Relaxed crystal structures

HgInAlSe4 (I-4), relaxed in HSE06+D3:
{"group": "I-4", "cell": {"a": 5.837, "c": 10.804}, "sites": [["Hg", "2a", 0, 0, 0], ["In", "2b", 0, 0, 0.5], ["Al", "2c", 0, 0.5, 0.25], ["Se", "8g", 0.2507, 0.2394, 0.3529]]}

HgInAlTe4 (I-4), relaxed in HSE06+D3:
{"group": "I-4", "cell": {"a": 6.188, "c": 11.784}, "sites": [["Hg", "2a", 0, 0, 0], ["In", "2b", 0, 0, 0.5], ["Al", "2c", 0, 0.5, 0.25], ["Te", "8g", 0.2615, 0.2347, 0.3544]]}

AgAlGeTe4 (I-4), relaxed in HSE06+D3:
{"group": "I-4", "cell": {"a": 6.011, "c": 11.354}, "sites": [["Ag", "2a", 0, 0, 0], ["Ge", "2b", 0, 0, 0.5], ["Al", "2c", 0, 0.5, 0.25], ["Te", "8g", 0.2577, 0.2169, 0.3597]]}

AgAlGeTe4 (I-4), relaxed in HSE06+D3:
{"group": "I-4", "cell": {"a": 5.809, "c": 12.178}, "sites": [["Al", "2a", 0, 0, 0], ["Ge", "2b", 0, 0, 0.5], ["Ag", "2c", 0, 0.5, 0.25], ["Te", "8g", 0.2766, 0.2176, 0.3692]]}

AuAlSiTe4 (I-4), relaxed in HSE06+D3:
{"group": "I-4", "cell": {"a": 5.742, "c": 12.011}, "sites": [["Al", "2a", 0, 0, 0], ["Si", "2b", 0, 0, 0.5], ["Au", "2c", 0, 0.5, 0.25], ["Te", "8g", 0.2704, 0.2115, 0.3696]]}

AuAlGeTe4 (I-4), relaxed in HSE06+D3:
{"group": "I-4", "cell": {"a": 5.946, "c": 11.403}, "sites": [["Au", "2a", 0, 0, 0], ["Ge", "2b", 0, 0, 0.5], ["Al", "2c", 0, 0.5, 0.25], ["Te", "8g", 0.2628, 0.2179, 0.3606]]}

AuAlSnTe4 (I-4), relaxed in HSE06+D3:
{"group": "I-4", "cell": {"a": 6.069, "c": 11.656}, "sites": [["Au", "2a", 0, 0, 0], ["Sn", "2b", 0, 0, 0.5], ["Al", "2c", 0, 0.5, 0.25], ["Te", "8g", 0.2708, 0.2336, 0.3563]]}

AuAlSiTe4 (I-4), relaxed in HSE06+D3:
{"group": "I-4", "cell": {"a": 5.92, "c": 11.278}, "sites": [["Au", "2a", 0, 0, 0], ["Si", "2b", 0, 0, 0.5], ["Al", "2c", 0, 0.5, 0.25], ["Te", "8g", 0.2567, 0.2127, 0.3633]]}

AuAlSnTe4 (I-4), relaxed in HSE06+D3:
{"group": "I-4", "cell": {"a": 5.994, "c": 11.876}, "sites": [["Au", "2a", 0, 0, 0], ["Al", "2b", 0, 0, 0.5], ["Sn", "2c", 0, 0.5, 0.25], ["Te", "8g", 0.2726, 0.2112, 0.3674]]}

AuAlSnTe4 (I-4), relaxed in r2SCAN:
{"group": "I-4", "cell": {"a": 6.182, "c": 12.159}, "sites": [["Au", "2a", 0, 0, 0], ["Al", "2b", 0, 0, 0.5], ["Sn", "2c", 0, 0.5, 0.25], ["Te", "8g", 0.2644, 0.2204, 0.3716]]}

AuAlSnTe4 (Imma), relaxed in HSE06+D3:
{"group": "Imma", "cell": {"a": 8.883, "b": 7.924, "c": 10.688}, "sites": [["Au", "4a", 0, 0, 0], ["Sn", "4d", 0.25, 0.25, 0.75], ["Al", "4e", 0, 0.25, 0.5055], ["Te", "8h", 0, -0.0017, 0.3182], ["Te", "8i", 0.1969, 0.25, 0.0415]]}

AuAlSnTe4 (P2/m), relaxed in HSE06+D3:
{"group": "P2/m", "cell": {"a": 8.01, "b": 3.999, "c": 6.993, "beta": 123.02}, "sites": [["Al", "1a", 0, 0, 0], ["Sn", "1d", 0.5, 0, 0], ["Au", "1h", 0.5, 0.5, 0.5], ["Te", "2m", 0.2684, 0, 0.4734], ["Te", "2n", 0.1689, 0.5, 0.8854]]}

AuAlSnTe4 (C2), relaxed in HSE06+D3:
{"group": "I2", "cell": {"a": 6.91, "b": 6.743, "c": 9.181, "beta": 90.28}, "sites": [["Al", "2a", 0, 0.236, 0], ["Sn", "2a", 0, 0.7198, 0], ["Au", "2b", 0.5, -0.0051, 0], ["Te", "4c", 0.2024, -0.0073, 0.1699], ["Te", "4c", 0.2416, 0.4629, 0.8634]]}
